Relaxed structures from a DFT study of interstitial C at the Σ3 (111)[1-10] symmetric tilt grain boundary in bcc W; one C atom per 0.17 nm² of boundary, pulled along its normal at 0 K with the lateral lattice held, 30-site bicrystal 4.5 Å across at its narrowest with boundaries 14 Å apart

They can include metastable forms, forms that only their symmetry keeps from distorting, and reference structures, such as a clean host or a free molecule. Many lattices were held, and may come from another functional. Learned potentials proposed many of the starting structures, and made any amorphous part.

A periodic cell (2 C and 30 W atoms), relaxed in r2SCAN with the lattice held, which leaves a compressive stress of 3.1 GPa along z:
32
Lattice="4.487 0 0 2.2435 3.8859 0 0 0 28.1939" pbc="T T T"
C 1.448 1.756 0.007
W 2.38 3.808 0.007
W 4.479 2.596 1.301
W 2.247 1.295 1.944
W 2.25 3.883 2.936
W 4.491 2.59 3.895
W 2.252 1.292 4.772
W 4.486 0.002 5.685
W 4.489 2.591 6.603
W 2.238 1.3 7.509
W 4.484 0.003 8.426
W 4.475 2.599 9.34
W 2.235 1.301 10.216
W 4.476 0.007 11.176
W 4.48 2.595 12.168
W 2.248 1.293 12.81
W 4.347 0.081 14.104
C 5.279 2.134 14.104
W 2.248 1.293 15.398
W 4.48 2.595 16.041
W 4.476 0.006 17.032
W 2.236 1.3 17.992
W 4.475 2.598 18.868
W 4.484 0.002 19.782
W 2.238 1.299 20.7
W 4.489 2.59 21.605
W 4.486 0.001 22.523
W 2.252 1.291 23.436
W 4.491 2.589 24.313
W 2.25 3.882 25.273
W 2.246 1.294 26.264
W 4.479 2.596 26.907

A periodic cell (2 C and 30 W atoms), relaxed in r2SCAN with the lattice held, which leaves a tensile stress of 11.3 GPa along z:
32
Lattice="4.487 0 0 2.2435 3.8859 0 0 0 29.0397" pbc="T T T"
C 1.447 1.753 0.007
W 2.42 3.782 0.007
W 4.484 2.59 1.335
W 2.243 1.293 2.005
W 2.25 3.88 3.035
W 4.49 2.586 4.004
W 2.251 1.289 4.92
W 6.729 3.884 5.858
W 4.489 2.587 6.796
W 2.238 1.296 7.738
W 6.728 3.885 8.675
W 4.476 2.594 9.613
W 2.237 1.297 10.53
W 4.477 0.003 11.498
W 4.484 2.59 12.528
W 2.243 1.293 13.198
W 4.307 0.101 14.527
C 5.28 2.13 14.526
W 2.243 1.293 15.855
W 4.484 2.59 16.525
W 4.478 0.003 17.555
W 2.237 1.297 18.523
W 4.477 2.594 19.44
W 6.729 3.885 20.378
W 2.239 1.296 21.315
W 4.489 2.587 22.257
W 2.242 3.884 23.195
W 2.251 1.289 24.133
W 4.491 2.587 25.049
W 2.25 3.88 26.018
W 2.243 1.294 27.048
W 4.484 2.59 27.718

A periodic cell (2 C and 30 W atoms), relaxed in r2SCAN with the lattice held, which leaves a tensile stress of 22.3 GPa along z:
32
Lattice="4.487 0 0 2.2435 3.8859 0 0 0 29.8855" pbc="T T T"
C 1.434 1.768 0.005
W 2.462 3.766 0.004
W 4.487 2.596 1.371
W 2.242 1.302 2.069
W 0.003 0.004 3.135
W 4.489 2.595 4.115
W 2.248 1.297 5.066
W 4.486 0.006 6.03
W 4.489 2.595 6.989
W 2.241 1.302 7.962
W 4.487 0.005 8.921
W 4.48 2.6 9.886
W 2.24 1.303 10.837
W 4.482 0.008 11.817
W 4.487 2.596 12.882
W 2.242 1.302 13.581
W 4.269 0.133 14.946
C 5.295 2.13 14.948
W 2.243 1.302 16.314
W 4.488 2.596 17.012
W 4.483 0.009 18.078
W 2.24 1.304 19.058
W 4.481 2.601 20.009
W 4.487 0.006 20.973
W 2.241 1.303 21.932
W 4.489 2.596 22.906
W 4.486 0.007 23.864
W 2.249 1.298 24.829
W 4.49 2.595 25.78
W 0.004 0.004 26.76
W 2.242 1.302 27.826
W 4.488 2.596 28.524

A periodic cell (2 C and 30 W atoms), relaxed in r2SCAN with the lattice held, which leaves a tensile stress of 30.2 GPa along z:
32
Lattice="4.487 0 0 2.2435 3.8859 0 0 0 30.7314" pbc="T T T"
C 1.412 1.784 0.003
W 2.509 3.741 0.001
W 4.49 2.598 1.41
W 2.245 1.304 2.143
W 4.486 0.01 3.233
W 4.49 2.599 4.232
W 2.247 1.303 5.208
W 4.488 0.01 6.205
W 4.489 2.6 7.181
W 2.245 1.305 8.188
W 4.49 0.009 9.165
W 4.487 2.601 10.162
W 2.244 1.305 11.137
W 0.005 0.007 12.137
W 4.489 2.598 13.228
W 2.244 1.304 13.96
W 4.225 0.16 15.369
C 5.322 2.118 15.367
W 2.242 1.305 16.776
W 4.488 2.599 17.51
W 0.004 0.006 18.599
W 2.243 1.304 19.599
W 4.486 2.599 20.574
W 4.489 0.007 21.571
W 2.245 1.302 22.548
W 4.489 2.597 23.555
W 4.488 0.007 24.531
W 2.247 1.301 25.528
W 4.49 2.596 26.503
W 4.486 0.008 27.503
W 2.245 1.302 28.592
W 4.49 2.596 29.326

A periodic cell (2 C and 30 W atoms), relaxed in r2SCAN with the lattice held, which leaves a tensile stress of 35.2 GPa along z:
32
Lattice="4.487 0 0 2.2435 3.8859 0 0 0 31.5772" pbc="T T T"
W 2.569 3.707 0.008
W 4.502 2.591 1.45
W 2.265 1.291 2.248
W 4.488 0.007 3.335
W 4.503 2.589 4.358
W 2.256 1.295 5.349
W 2.258 3.885 6.377
W 4.5 2.591 7.377
W 2.259 1.294 8.409
W 2.257 3.885 9.41
W 4.502 2.589 10.435
W 2.256 1.295 11.431
W 2.27 3.878 12.45
W 4.498 2.591 13.552
W 2.258 1.294 14.331
W 4.17 0.19 15.798
C 5.367 2.09 15.769
W 2.237 1.307 17.238
W 4.474 2.607 18.038
W 0.008 0.004 19.124
W 2.237 1.308 20.148
W 4.484 2.601 21.138
W 4.482 0.012 22.166
W 2.24 1.306 23.167
W 4.481 2.603 24.199
W 4.483 0.011 25.201
W 2.239 1.307 26.225
W 4.485 2.601 27.221
W 4.471 0.019 28.24
W 2.243 1.305 29.341
W 4.484 2.602 30.121
C 1.373 1.807 31.561

A periodic cell (2 C and 30 W atoms), relaxed in r2SCAN with the lattice held, which leaves a tensile stress of 35.8 GPa along z:
32
Lattice="4.487 0 0 2.2435 3.8859 0 0 0 32.423" pbc="T T T"
W 0.707 0.184 0.433
W 5.107 2.787 1.409
W 2.903 1.456 2.554
W 0.635 0.186 3.507
W 5.141 2.772 4.551
W 2.891 1.479 5.545
W 0.652 0.18 6.575
W 5.138 2.775 7.594
W 2.897 1.476 8.611
W 0.652 0.187 9.642
W 5.138 2.771 10.635
W 2.9 1.494 11.679
W 0.665 0.164 12.632
W 5.141 2.806 13.778
W 2.864 1.43 14.754
C 5.33 1.785 15.699
W 6.031 3.713 16.646
W 1.631 1.11 17.62
W 3.835 2.441 18.766
W 6.103 3.711 19.719
W 1.598 1.125 20.763
W 3.848 2.418 21.757
W 6.087 3.716 22.787
W 1.601 1.122 23.806
W 3.842 2.42 24.823
W 6.086 3.709 25.854
W 1.601 1.125 26.847
W 3.839 2.403 27.891
W 6.074 3.732 28.844
W 1.598 1.091 29.99
W 3.874 2.467 30.965
C 1.408 2.111 31.91

A periodic cell (2 C and 30 W atoms), relaxed in r2SCAN with the lattice held, which leaves a tensile stress of 40.0 GPa along z:
32
Lattice="4.487 0 0 2.2435 3.8859 0 0 0 33.2688" pbc="T T T"
W 0.733 0.165 0.468
W 5.132 2.762 1.446
W 2.919 1.43 2.656
W 0.653 0.154 3.618
W 5.158 2.742 4.688
W 2.908 1.447 5.701
W 0.668 0.148 6.757
W 5.153 2.742 7.796
W 2.912 1.442 8.836
W 0.667 0.152 9.891
W 5.151 2.737 10.903
W 2.915 1.457 11.974
W 0.676 0.133 12.936
W 5.148 2.766 14.146
W 2.867 1.391 15.123
C 5.386 1.811 16.113
W 6.007 3.725 17.102
W 1.608 1.128 18.08
W 3.822 2.46 19.288
W 6.087 3.736 20.25
W 1.582 1.148 21.321
W 3.832 2.443 22.333
W 6.071 3.742 23.389
W 1.586 1.149 24.428
W 3.828 2.448 25.468
W 6.072 3.739 26.523
W 1.589 1.154 27.536
W 3.825 2.433 28.607
W 6.064 3.758 29.569
W 1.593 1.124 30.779
W 3.875 2.499 31.757
C 1.355 2.079 32.747

A periodic cell (2 C and 30 W atoms), relaxed in r2SCAN with the lattice held, which leaves a tensile stress of 43.5 GPa along z:
32
Lattice="4.487 0 0 2.2435 3.8859 0 0 0 34.1146" pbc="T T T"
W 0.755 0.15 0.491
W 5.155 2.743 1.473
W 2.928 1.411 2.745
W 0.666 0.133 3.722
W 5.17 2.724 4.821
W 2.921 1.429 5.851
W 0.681 0.131 6.931
W 5.167 2.727 7.992
W 2.927 1.429 9.052
W 0.683 0.139 10.133
W 5.167 2.725 11.164
W 2.932 1.445 12.263
W 0.693 0.125 13.239
W 5.156 2.75 14.512
W 2.87 1.378 15.493
C 5.433 1.846 16.521
W 5.988 3.746 17.548
W 1.588 1.153 18.531
W 3.813 2.486 19.802
W 6.075 3.763 20.779
W 1.571 1.172 21.878
W 3.819 2.466 22.909
W 6.059 3.763 23.989
W 1.573 1.168 25.05
W 3.814 2.466 26.11
W 6.058 3.755 27.19
W 1.575 1.169 28.221
W 3.81 2.45 29.32
W 6.049 3.77 30.297
W 1.587 1.145 31.569
W 3.872 2.518 32.55
C 1.31 2.051 33.578

A periodic cell (2 C and 30 W atoms), relaxed in r2SCAN with the lattice held, which leaves a tensile stress of 46.2 GPa along z:
32
Lattice="4.487 0 0 2.2435 3.8859 0 0 0 34.9604" pbc="T T T"
W 0.779 0.151 0.516
W 5.178 2.738 1.505
W 2.943 1.398 2.837
W 0.682 0.119 3.835
W 5.183 2.709 4.962
W 2.934 1.413 6.012
W 0.695 0.112 7.115
W 5.179 2.708 8.195
W 2.939 1.408 9.275
W 0.693 0.117 10.378
W 5.177 2.703 11.427
W 2.941 1.42 12.553
W 0.704 0.101 13.551
W 5.154 2.72 14.884
W 2.865 1.351 15.872
C 5.468 1.859 16.933
W 5.968 3.743 17.995
W 1.568 1.155 18.984
W 3.805 2.497 20.317
W 6.065 3.775 21.315
W 1.564 1.185 22.442
W 3.813 2.481 23.491
W 6.052 3.78 24.594
W 1.568 1.185 25.674
W 3.808 2.485 26.755
W 6.053 3.775 27.858
W 1.57 1.189 28.907
W 3.805 2.472 30.034
W 6.042 3.791 31.032
W 1.591 1.171 32.364
W 3.881 2.541 33.353
C 1.276 2.032 34.414

A periodic cell (2 C and 30 W atoms), relaxed in r2SCAN with the lattice held, which leaves a tensile stress of 47.3 GPa along z:
32
Lattice="4.487 0 0 2.2435 3.8859 0 0 0 35.3834" pbc="T T T"
W 0.782 0.15 0.528
W 5.181 2.733 1.525
W 2.939 1.385 2.885
W 0.679 0.109 3.896
W 5.18 2.7 5.037
W 2.932 1.405 6.094
W 0.693 0.105 7.206
W 5.177 2.702 8.295
W 2.938 1.401 9.384
W 0.693 0.112 10.497
W 5.178 2.698 11.555
W 2.941 1.416 12.696
W 0.706 0.096 13.707
W 5.147 2.715 15.068
W 2.854 1.346 16.064
C 5.489 1.875 17.144
W 5.956 3.744 18.222
W 1.557 1.16 19.217
W 3.799 2.507 20.579
W 6.059 3.784 21.59
W 1.558 1.193 22.73
W 3.806 2.488 23.788
W 6.045 3.788 24.9
W 1.56 1.191 25.989
W 3.8 2.492 27.078
W 6.044 3.78 28.19
W 1.56 1.195 29.247
W 3.796 2.477 30.387
W 6.033 3.796 31.398
W 1.591 1.179 32.757
W 3.887 2.547 33.754
C 1.248 2.017 34.834

A periodic cell (2 C and 30 W atoms), relaxed in PBEsol with the lattice held, which leaves a compressive stress of 3.1 GPa along z:
32
Lattice="4.4637 0 0 2.2319 3.8657 0 0 0 28.0475" pbc="T T T"
C 1.441 1.741 -0.002
W 2.356 3.79 -0.002
W 4.454 2.579 1.288
W 2.238 1.281 1.925
W 2.238 3.858 2.913
W 4.468 2.571 3.869
W 2.24 1.28 4.736
W 2.23 3.862 5.65
W 4.464 2.572 6.559
W 2.226 1.287 7.461
W 6.692 3.863 8.371
W 4.451 2.58 9.284
W 2.223 1.289 10.151
W 4.452 0.002 11.107
W 4.453 2.579 12.095
W 2.237 1.281 12.733
W 4.335 0.07 14.022
C 5.25 2.119 14.022
W 2.237 1.281 15.311
W 4.454 2.579 15.949
W 4.453 0.002 16.937
W 2.223 1.289 17.893
W 4.451 2.58 18.76
W 6.693 3.863 19.673
W 2.227 1.287 20.583
W 4.465 2.572 21.485
W 2.231 3.862 22.394
W 2.24 1.28 23.308
W 4.468 2.57 24.175
W 2.239 3.858 25.131
W 2.238 1.281 26.119
W 4.454 2.579 26.757

A periodic cell (2 C and 30 W atoms), relaxed in PBEsol with the lattice held, which leaves a tensile stress of 11.4 GPa along z:
32
Lattice="4.4637 0 0 2.2319 3.8657 0 0 0 28.8889" pbc="T T T"
C 1.434 1.743 -0.001
W 2.379 3.774 -0.002
W 4.451 2.579 1.32
W 2.225 1.287 1.984
W 2.23 3.861 3.01
W 4.459 2.573 3.975
W 2.232 1.282 4.884
W 6.687 3.865 5.82
W 4.458 2.574 6.752
W 2.22 1.289 7.69
W 6.687 3.864 8.621
W 4.446 2.581 9.557
W 2.218 1.29 10.466
W 4.447 0.003 11.431
W 4.452 2.577 12.458
W 2.227 1.285 13.121
W 4.298 0.089 14.443
C 5.243 2.12 14.443
W 2.227 1.285 15.765
W 4.453 2.577 16.428
W 4.447 0.003 17.455
W 2.218 1.29 18.42
W 4.446 2.581 19.329
W 6.687 3.865 20.265
W 2.22 1.289 21.196
W 4.458 2.574 22.134
W 6.687 3.865 23.066
W 2.232 1.282 24.002
W 4.46 2.573 24.911
W 2.23 3.86 25.876
W 2.225 1.287 26.902
W 4.451 2.579 27.566

A periodic cell (2 C and 30 W atoms), relaxed in PBEsol with the lattice held, which leaves a tensile stress of 22.6 GPa along z:
32
Lattice="4.4637 0 0 2.2319 3.8657 0 0 0 29.7303" pbc="T T T"
C 1.426 1.745 0.001
W 2.413 3.753 0.002
W 4.453 2.575 1.358
W 2.22 1.287 2.048
W 6.69 3.86 3.111
W 4.456 2.573 4.088
W 2.228 1.282 5.034
W 6.684 3.864 5.994
W 4.455 2.573 6.95
W 2.219 1.287 7.918
W 6.686 3.862 8.874
W 4.446 2.578 9.834
W 2.218 1.287 10.781
W 4.447 0 11.756
W 4.453 2.573 12.82
W 2.22 1.285 13.51
W 4.26 0.107 14.867
C 5.246 2.115 14.866
W 2.22 1.285 16.223
W 4.453 2.574 16.913
W 4.447 0 17.977
W 2.218 1.288 18.953
W 4.446 2.579 19.899
W 6.686 3.863 20.859
W 2.219 1.287 21.815
W 4.455 2.573 22.783
W 6.684 3.864 23.739
W 2.228 1.282 24.699
W 4.456 2.573 25.645
W 6.69 3.861 26.622
W 2.22 1.287 27.685
W 4.453 2.575 28.375

A periodic cell (2 C and 30 W atoms), relaxed in PBEsol with the lattice held, which leaves a tensile stress of 30.9 GPa along z:
32
Lattice="4.4637 0 0 2.2319 3.8657 0 0 0 30.5717" pbc="T T T"
W 4.454 2.57 1.387
W 2.218 1.284 2.107
W 6.684 3.859 3.201
W 4.452 2.571 4.194
W 2.224 1.28 5.17
W 6.681 3.861 6.158
W 4.452 2.571 7.14
W 2.218 1.284 8.135
W 6.684 3.859 9.117
W 4.447 2.574 10.105
W 2.218 1.283 11.081
W 6.682 3.861 12.074
W 4.452 2.57 13.167
W 2.217 1.284 13.888
W 4.223 0.126 15.28
C 5.261 2.104 15.282
W 2.218 1.283 16.674
W 4.454 2.569 17.393
W 6.683 3.86 18.487
W 2.219 1.282 19.481
W 4.448 2.573 20.457
W 6.685 3.858 21.444
W 2.219 1.283 22.426
W 4.453 2.57 23.422
W 6.682 3.86 24.404
W 2.224 1.28 25.392
W 4.453 2.57 26.368
W 6.685 3.859 27.361
W 2.219 1.284 28.455
W 4.454 2.57 29.175
C 1.412 1.75 30.567
W 2.448 3.729 30.566

A periodic cell (2 C and 30 W atoms), relaxed in PBEsol with the lattice held, which leaves a tensile stress of 36.7 GPa along z:
32
Lattice="4.4637 0 0 2.2319 3.8657 0 0 0 31.4132" pbc="T T T"
W 4.456 2.572 1.418
W 2.221 1.285 2.171
W 6.681 3.864 3.289
W 4.454 2.573 4.303
W 2.224 1.284 5.306
W 6.684 3.863 6.323
W 4.454 2.573 7.334
W 2.222 1.286 8.355
W 6.687 3.862 9.367
W 4.451 2.575 10.385
W 2.221 1.285 11.385
W 6.689 3.86 12.401
W 4.453 2.574 13.514
W 2.218 1.287 14.272
W 4.191 0.148 15.696
C 5.283 2.095 15.701
W 2.221 1.285 17.125
W 4.457 2.571 17.879
W 2.229 3.859 18.996
W 2.224 1.284 20.01
W 4.454 2.573 21.012
W 6.69 3.86 22.03
W 2.225 1.284 23.041
W 4.457 2.572 24.061
W 6.688 3.861 25.073
W 2.227 1.282 26.091
W 4.458 2.571 27.092
W 6.685 3.862 28.107
W 2.226 1.282 29.22
W 4.461 2.569 29.978
C 1.395 1.762 31.408
W 2.487 3.709 31.402

A periodic cell (2 C and 30 W atoms), relaxed in PBEsol with the lattice held, which leaves a tensile stress of 40.9 GPa along z:
32
Lattice="4.4637 0 0 2.2319 3.8657 0 0 0 32.2546" pbc="T T T"
C 1.359 1.78 -0.002
W 4.455 2.569 1.458
W 2.226 1.279 2.264
W 6.674 3.865 3.396
W 4.455 2.569 4.425
W 2.223 1.281 5.45
W 6.687 3.858 6.491
W 4.456 2.57 7.53
W 2.225 1.281 8.57
W 6.69 3.858 9.608
W 4.457 2.569 10.649
W 2.226 1.281 11.674
W 2.238 3.851 12.704
W 4.453 2.572 13.834
W 2.225 1.281 14.642
W 4.144 0.174 16.116
C 5.323 2.07 16.106
W 2.218 1.285 17.583
W 4.446 2.575 18.399
W 2.234 3.852 19.522
W 2.223 1.282 20.553
W 4.456 2.569 21.575
W 6.689 3.857 22.617
W 2.226 1.28 23.655
W 4.458 2.568 24.696
W 2.228 3.856 25.734
W 2.229 1.278 26.777
W 4.462 2.566 27.798
W 6.683 3.861 28.829
W 2.24 1.271 29.95
W 4.468 2.562 30.771
W 2.541 3.676 32.234

A periodic cell (2 C and 30 W atoms), relaxed in PBEsol with the lattice held, which leaves a tensile stress of 41.1 GPa along z:
32
Lattice="4.4637 0 0 2.2319 3.8657 0 0 0 33.096" pbc="T T T"
W 2.421 3.152 0.425
W 4.609 1.933 1.419
W 2.419 0.638 2.605
W 2.392 3.222 3.572
W 4.634 1.921 4.638
W 2.399 0.636 5.649
W 2.404 3.212 6.703
W 4.633 1.922 7.741
W 2.403 0.633 8.78
W 2.399 3.209 9.834
W 4.634 1.924 10.845
W 2.392 0.622 11.911
W 2.419 3.206 12.878
W 4.609 1.91 14.064
W 2.421 0.691 15.058
C 5.57 2.265 16.016
W 4.254 0.69 16.973
W 2.067 1.91 17.966
W 4.257 3.205 19.152
W 4.285 0.622 20.119
W 2.042 1.923 21.185
W 4.277 3.209 22.196
W 4.272 0.633 23.25
W 2.043 1.922 24.288
W 4.272 3.212 25.327
W 4.276 0.636 26.381
W 2.041 1.921 27.392
W 4.283 3.222 28.459
W 4.256 0.638 29.426
W 2.066 1.933 30.613
W 4.253 3.153 31.606
C 1.106 1.58 32.564

A periodic cell (2 C and 30 W atoms), relaxed in PBEsol with the lattice held, which leaves a tensile stress of 44.6 GPa along z:
32
Lattice="4.4637 0 0 2.2319 3.8657 0 0 0 33.9375" pbc="T T T"
W 2.443 3.141 0.446
W 4.635 1.923 1.444
W 2.441 0.637 2.697
W 2.418 3.22 3.677
W 4.658 1.918 4.772
W 2.425 0.633 5.801
W 2.429 3.209 6.879
W 4.658 1.919 7.938
W 2.428 0.63 8.997
W 2.424 3.205 10.075
W 4.658 1.92 11.104
W 2.417 0.618 12.2
W 2.44 3.201 13.179
W 4.634 1.916 14.434
W 2.443 0.697 15.431
C 5.566 2.22 16.423
W 4.226 0.698 17.416
W 2.034 1.917 18.413
W 4.229 3.203 19.667
W 4.253 0.62 20.647
W 2.012 1.921 21.742
W 4.246 3.207 22.771
W 4.242 0.631 23.849
W 2.013 1.921 24.908
W 4.242 3.21 25.967
W 4.246 0.634 27.045
W 2.012 1.919 28.074
W 4.252 3.221 29.169
W 4.229 0.638 30.148
W 2.035 1.923 31.402
W 4.227 3.142 32.4
C 1.103 1.618 33.392

A periodic cell (2 C and 30 W atoms), relaxed in PBEsol with the lattice held, which leaves a tensile stress of 47.3 GPa along z:
32
Lattice="4.4637 0 0 2.2319 3.8657 0 0 0 34.7789" pbc="T T T"
W 2.464 3.134 0.465
W 4.659 1.911 1.461
W 2.459 0.641 2.79
W 2.438 3.223 3.787
W 4.676 1.921 4.914
W 2.443 0.636 5.959
W 2.446 3.213 7.06
W 4.675 1.923 8.137
W 2.446 0.634 9.216
W 2.442 3.21 10.314
W 4.674 1.924 11.36
W 2.436 0.623 12.486
W 2.456 3.204 13.484
W 4.657 1.934 14.807
W 2.461 0.714 15.809
C 5.564 2.192 16.83
W 4.203 0.702 17.851
W 2.009 1.923 18.848
W 4.208 3.194 20.176
W 4.229 0.612 21.173
W 1.99 1.913 22.301
W 4.223 3.199 23.346
W 4.219 0.623 24.447
W 1.991 1.913 25.525
W 4.219 3.203 26.604
W 4.223 0.627 27.703
W 1.99 1.913 28.749
W 4.229 3.214 29.875
W 4.209 0.633 30.874
W 2.009 1.903 32.198
W 4.205 3.123 33.2
C 1.103 1.644 34.222

A periodic cell (2 C and 30 W atoms), relaxed in PBEsol with the lattice held, which leaves a tensile stress of 49.2 GPa along z:
32
Lattice="4.4637 0 0 2.2319 3.8657 0 0 0 35.6203" pbc="T T T"
W 2.484 3.096 0.472
W 4.683 1.87 1.476
W 2.472 0.626 2.882
W 2.455 3.204 3.904
W 4.69 1.903 5.059
W 2.46 0.617 6.118
W 2.461 3.193 7.232
W 4.691 1.903 8.326
W 2.461 0.614 9.415
W 2.459 3.19 10.536
W 4.69 1.904 11.594
W 2.454 0.603 12.757
W 2.473 3.183 13.773
W 4.683 1.942 15.212
W 2.489 0.708 16.189
C 5.567 2.187 17.239
W 4.181 0.745 18.283
W 1.982 1.971 19.289
W 4.193 3.214 20.694
W 4.21 0.636 21.717
W 1.975 1.936 22.871
W 4.206 3.222 23.931
W 4.203 0.646 25.046
W 1.974 1.935 26.139
W 4.203 3.224 27.229
W 4.205 0.648 28.349
W 1.974 1.934 29.407
W 4.21 3.235 30.568
W 4.191 0.656 31.585
W 1.983 1.897 33.019
W 4.178 3.129 33.999
C 1.099 1.653 35.048

A periodic cell (2 C and 30 W atoms), relaxed in RPBE with the lattice held, which leaves a compressive stress of 2.7 GPa along z:
32
Lattice="4.5238 0 0 2.2619 3.9177 0 0 0 28.4248" pbc="T T T"
C 1.454 1.764 0.004
W 2.397 3.832 0.004
W 4.515 2.609 1.31
W 2.265 1.296 1.952
W 2.268 3.906 2.956
W 4.526 2.602 3.925
W 2.269 1.294 4.806
W 2.259 3.912 5.729
W 4.523 2.604 6.654
W 2.254 1.303 7.566
W 6.781 3.913 8.491
W 4.509 2.613 9.413
W 2.251 1.305 10.294
W 4.51 0.001 11.263
W 4.513 2.611 12.268
W 2.263 1.298 12.91
W 4.381 0.075 14.216
C 5.324 2.143 14.216
W 2.263 1.298 15.522
W 4.513 2.611 16.164
W 4.51 0.001 17.169
W 2.251 1.305 18.138
W 4.509 2.613 19.019
W 6.781 3.913 19.941
W 2.255 1.303 20.866
W 4.524 2.605 21.778
W 2.259 3.912 22.703
W 2.269 1.294 23.626
W 4.527 2.603 24.507
W 2.268 3.907 25.476
W 2.265 1.296 26.48
W 4.515 2.609 27.122

A periodic cell (2 C and 30 W atoms), relaxed in RPBE with the lattice held, which leaves a tensile stress of 10.4 GPa along z:
32
Lattice="4.5238 0 0 2.2619 3.9177 0 0 0 29.2776" pbc="T T T"
C 1.451 1.763 0.004
W 2.432 3.809 0.004
W 4.518 2.605 1.344
W 2.259 1.297 2.013
W 2.265 3.905 3.057
W 4.524 2.601 4.034
W 2.266 1.293 4.957
W 6.78 3.91 5.903
W 4.522 2.603 6.849
W 2.253 1.301 7.797
W 6.78 3.91 8.743
W 4.509 2.61 9.689
W 2.251 1.302 10.612
W 6.772 3.915 11.589
W 4.516 2.606 12.633
W 2.257 1.298 13.302
W 4.344 0.093 14.642
C 5.324 2.139 14.643
W 2.258 1.298 15.982
W 4.516 2.605 16.651
W 6.772 3.915 17.696
W 2.251 1.301 18.673
W 4.509 2.61 19.596
W 6.78 3.91 20.542
W 2.254 1.301 21.488
W 4.522 2.603 22.436
W 6.781 3.91 23.382
W 2.267 1.293 24.328
W 4.524 2.601 25.251
W 2.265 3.905 26.228
W 2.259 1.297 27.272
W 4.518 2.605 27.941

A periodic cell (2 C and 30 W atoms), relaxed in RPBE with the lattice held, which leaves a tensile stress of 20.6 GPa along z:
32
Lattice="4.5238 0 0 2.2619 3.9177 0 0 0 30.1303" pbc="T T T"
C 1.444 1.766 -0.001
W 2.473 3.784 0
W 4.524 2.6 1.376
W 2.26 1.295 2.073
W 2.265 3.904 3.154
W 4.526 2.599 4.142
W 2.268 1.291 5.102
W 2.26 3.907 6.073
W 4.525 2.599 7.042
W 2.258 1.296 8.022
W 2.262 3.905 8.991
W 4.516 2.604 9.963
W 2.258 1.296 10.922
W 6.78 3.909 11.91
W 4.524 2.6 12.991
W 2.26 1.295 13.688
W 4.311 0.111 15.065
C 5.339 2.129 15.065
W 2.26 1.295 16.441
W 4.524 2.6 17.138
W 6.78 3.909 18.22
W 2.258 1.296 19.207
W 4.515 2.604 20.166
W 2.261 3.905 21.139
W 2.258 1.296 22.107
W 4.525 2.599 23.087
W 2.26 3.906 24.056
W 2.267 1.29 25.028
W 4.525 2.598 25.987
W 2.265 3.904 26.975
W 2.26 1.295 28.056
W 4.523 2.6 28.753

A periodic cell (2 C and 30 W atoms), relaxed in RPBE with the lattice held, which leaves a tensile stress of 27.9 GPa along z:
32
Lattice="4.5238 0 0 2.2619 3.9177 0 0 0 30.983" pbc="T T T"
C 1.426 1.776 -0.002
W 2.513 3.76 0.003
W 4.526 2.598 1.414
W 2.261 1.294 2.146
W 2.26 3.906 3.254
W 4.524 2.6 4.26
W 2.264 1.293 5.247
W 2.259 3.908 6.249
W 4.524 2.6 7.24
W 2.259 1.296 8.251
W 2.262 3.907 9.242
W 4.518 2.604 10.244
W 2.259 1.296 11.232
W 2.26 3.907 12.238
W 4.522 2.601 13.347
W 2.256 1.297 14.077
W 4.269 0.136 15.491
C 5.355 2.12 15.492
W 2.257 1.297 16.906
W 4.522 2.601 17.636
W 2.26 3.907 18.745
W 2.258 1.297 19.751
W 4.517 2.604 20.739
W 2.261 3.907 21.741
W 2.258 1.296 22.732
W 4.522 2.601 23.743
W 2.257 3.908 24.734
W 2.263 1.293 25.735
W 4.522 2.601 26.724
W 2.258 3.907 27.729
W 2.257 1.296 28.841
W 4.523 2.6 29.568

A periodic cell (2 C and 30 W atoms), relaxed in RPBE with the lattice held, which leaves a tensile stress of 32.9 GPa along z:
32
Lattice="4.5238 0 0 2.2619 3.9177 0 0 0 31.8358" pbc="T T T"
C 1.396 1.797 0.013
W 4.512 2.609 1.453
W 2.248 1.305 2.218
W 4.502 0.003 3.35
W 4.51 2.61 4.375
W 2.248 1.304 5.389
W 4.507 0 6.418
W 4.508 2.612 7.439
W 2.246 1.306 8.474
W 4.508 0 9.493
W 4.507 2.613 10.527
W 2.245 1.307 11.534
W 6.778 3.913 12.564
W 4.503 2.615 13.678
W 2.243 1.308 14.466
W 4.221 0.165 15.906
C 5.38 2.109 15.933
W 2.264 1.295 17.372
W 4.528 2.6 18.136
W 2.274 3.901 19.269
W 2.265 1.294 20.294
W 4.527 2.6 21.308
W 2.267 3.905 22.337
W 2.266 1.293 23.358
W 4.528 2.599 24.393
W 2.266 3.906 25.412
W 2.267 1.293 26.445
W 4.529 2.599 27.453
W 2.257 3.91 28.483
W 2.27 1.291 29.598
W 4.531 2.598 30.384
W 2.552 3.74 31.825

A periodic cell (2 C and 30 W atoms), relaxed in RPBE with the lattice held, which leaves a tensile stress of 33.0 GPa along z:
32
Lattice="4.5238 0 0 2.2619 3.9177 0 0 0 32.6885" pbc="T T T"
C 1.419 2.124 0.506
W 3.903 2.474 1.454
W 1.603 1.088 2.438
W 6.116 3.749 3.596
W 3.863 2.411 4.558
W 1.607 1.122 5.612
W 6.129 3.728 6.612
W 3.866 2.427 7.653
W 1.606 1.119 8.68
W 6.129 3.733 9.707
W 3.87 2.424 10.747
W 1.603 1.12 11.748
W 6.144 3.728 12.802
W 3.859 2.446 13.763
W 1.634 1.106 14.92
W 6.07 3.725 15.904
C 5.352 1.782 16.852
W 2.868 1.432 17.798
W 5.167 2.818 18.783
W 0.653 0.156 19.939
W 2.906 1.494 20.901
W 5.162 2.782 21.955
W 0.64 0.176 22.956
W 2.903 1.477 23.996
W 5.163 2.785 25.023
W 0.64 0.17 26.049
W 2.898 1.48 27.09
W 5.166 2.785 28.09
W 0.625 0.177 29.145
W 2.91 1.459 30.106
W 5.135 2.8 31.263
W 0.699 0.179 32.248
